Relaxed crystal structures

Ag2Cu2O3 (I41/amd), relaxed in PBE:
{"group": "I4_1/amd", "origin": 2, "cell": {"a": 5.996, "c": 10.713}, "sites": [["Ag", "8c", 0, 0, 0], ["Cu", "8d", 0, 0, 0.5], ["O", "4b", 0, 0.25, 0.375], ["O", "8e", 0, 0.25, 0.1367]]}

AgCrO2 (R-3m), relaxed in PBE:
{"group": "R-3m", "cell": {"a": 2.981, "c": 18.912}, "sites": [["Ag", "3a", 0, 0, 0], ["Cr", "3b", 0, 0, 0.5], ["O", "6c", 0, 0, 0.1129]]}

Ag2CuMnO4 (P2/m), relaxed in PBE:
{"group": "P2/m", "cell": {"a": 5.518, "b": 2.922, "c": 6.466, "beta": 108.37}, "sites": [["Mn", "1a", 0, 0, 0], ["Cu", "1e", 0.5, 0.5, 0], ["Ag", "1f", 0, 0.5, 0.5], ["Ag", "1g", 0.5, 0, 0.5], ["O", "2m", 0.3669, 0, 0.1444], ["O", "2n", 0.9524, 0.5, 0.1731]]}

AgLaMn2O6 (Imma), relaxed in PBE:
{"group": "Imma", "cell": {"a": 6.894, "b": 7.55, "c": 9.552}, "sites": [["Mn", "4a", 0, 0, 0], ["Mn", "4c", 0.25, 0.25, 0.25], ["La", "4b", 0, 0, 0.5], ["Ag", "4d", 0.25, 0.25, 0.75], ["O", "4e", 0, 0.25, 0.3342], ["O", "4e", 0, 0.25, 0.9042], ["O", "16j", 0.1991, 0.4333, 0.1206]]}

AgLa2FeO6 (P21/c), relaxed in PBE:
{"group": "P2_1/n", "cell": {"a": 5.577, "b": 6.059, "c": 7.869, "beta": 88.98}, "sites": [["La", "4e", 0.9811, 0.0719, 0.2488], ["Ag", "2c", 0, 0.5, 0], ["Fe", "2b", 0.5, 0, 0], ["O", "4e", 0.1089, 0.4538, 0.2746], ["O", "4e", 0.6548, 0.2689, 0.0642], ["O", "4e", 0.7804, 0.84, 0.0456]]}

AgLa2CoO6 (P21/c), relaxed in PBE:
{"group": "P2_1/n", "cell": {"a": 5.584, "b": 6.001, "c": 7.792, "beta": 89.42}, "sites": [["La", "4e", 0.9818, 0.0703, 0.2495], ["Ag", "2c", 0, 0.5, 0], ["Co", "2b", 0.5, 0, 0], ["O", "4e", 0.1041, 0.461, 0.2681], ["O", "4e", 0.6599, 0.2724, 0.0579], ["O", "4e", 0.783, 0.8352, 0.0459]]}

AgY2MnO6 (P21/c), relaxed in PBE:
{"group": "P2_1/n", "cell": {"a": 5.43, "b": 5.94, "c": 7.425, "beta": 88}, "sites": [["Y", "4e", 0.9794, 0.0805, 0.2489], ["Ag", "2c", 0, 0.5, 0], ["Mn", "2b", 0.5, 0, 0], ["O", "4e", 0.1336, 0.4401, 0.2634], ["O", "4e", 0.6402, 0.2851, 0.0691], ["O", "4e", 0.7945, 0.8496, 0.0545]]}
